Relaxed structures: Fm-3m Ag(110) on R-3m RbLuS2(10-14)

3 cells of Ag(110) on 1 of RbLuS2(10-14), with [001] along [1-210]; the film is strained by +2.3% and −3.3% in the plane and +1.2% along its normal. The learned potential PET-MAD placed the film on the substrate, for up to three pairs of terminations. DFT then relaxed up to 6 Å on each side of the interface, with the rest of the substrate held and the rest of the film rigid, and the same atoms of each slab alone.

The interface (Ag24Lu7Rb7S14), relaxed in r2SCAN+rVV10:
52
Lattice="3.9486 0 0 0 8.863 0 0 0 44.8" pbc="T T F"
S 1.977 0.896 7.223
Rb 0.007 7.064 7.165
Lu 0.001 2.577 7.693
S 1.977 4.453 7.67
S 0.001 2.658 10.264
Rb 1.977 0.02 10.355
Lu 1.975 4.531 10.369
S 0 6.333 10.585
S 1.974 4.435 13.082
Rb 0 1.827 13.318
Lu 0 6.258 13.318
S 1.974 8.081 13.553
S 0 6.194 16.014
Rb 1.974 3.586 16.25
Lu 1.974 8.017 16.25
S 0 0.977 16.486
S 1.974 7.953 18.947
Lu 0 0.913 19.182
Rb 0 5.345 19.182
S 1.974 2.736 19.418
S 0 0.842 21.875
Lu 1.974 2.652 22.102
Rb 1.975 7.109 22.094
S 0 4.476 22.321
S 1.975 2.64 24.787
Lu 0 4.465 24.961
Rb 0.001 0.064 25.108
S 1.974 6.231 25.155
Ag 1.981 2.425 27.465
Ag 1.981 5.407 27.569
Ag 1.98 8.316 27.743
Ag 0.007 0.985 28.946
Ag 0.007 3.898 28.888
Ag 0.007 6.838 29.037
Ag 1.981 2.434 30.381
Ag 1.981 5.358 30.422
Ag 1.981 8.343 30.504
Ag 0.007 0.972 31.898
Ag 0.008 3.889 31.888
Ag 0.007 6.842 31.925
Ag 1.982 2.423 33.378
Ag 1.982 5.377 33.378
Ag 1.982 8.331 33.378
Ag 0.006 0.948 34.824
Ag 0.006 3.902 34.824
Ag 0.006 6.857 34.824
Ag 1.979 2.422 36.325
Ag 1.979 5.377 36.325
Ag 1.979 8.331 36.325
Ag 0.003 0.945 37.679
Ag 0.003 3.899 37.679
Ag 0.003 6.853 37.679

The strained slab of Fm-3m Ag(110) alone (Ag24), relaxed in r2SCAN+rVV10:
24
Lattice="3.9486 0 0 0 8.863 0 0 0 24" pbc="T T F"
Ag 1.983 2.421 6.981
Ag 1.983 5.376 6.981
Ag 1.983 8.33 6.981
Ag 0.009 0.944 8.327
Ag 0.009 3.898 8.327
Ag 0.009 6.853 8.327
Ag 1.984 2.421 9.815
Ag 1.984 5.375 9.815
Ag 1.984 8.33 9.815
Ag 0.01 0.943 11.259
Ag 0.01 3.897 11.259
Ag 0.01 6.852 11.259
Ag 1.984 2.42 12.735
Ag 1.984 5.374 12.735
Ag 1.984 8.328 12.735
Ag 0.008 0.945 14.18
Ag 0.008 3.899 14.18
Ag 0.008 6.854 14.18
Ag 1.982 2.419 15.681
Ag 1.982 5.373 15.681
Ag 1.982 8.328 15.681
Ag 0.005 0.942 17.036
Ag 0.005 3.896 17.036
Ag 0.005 6.85 17.036
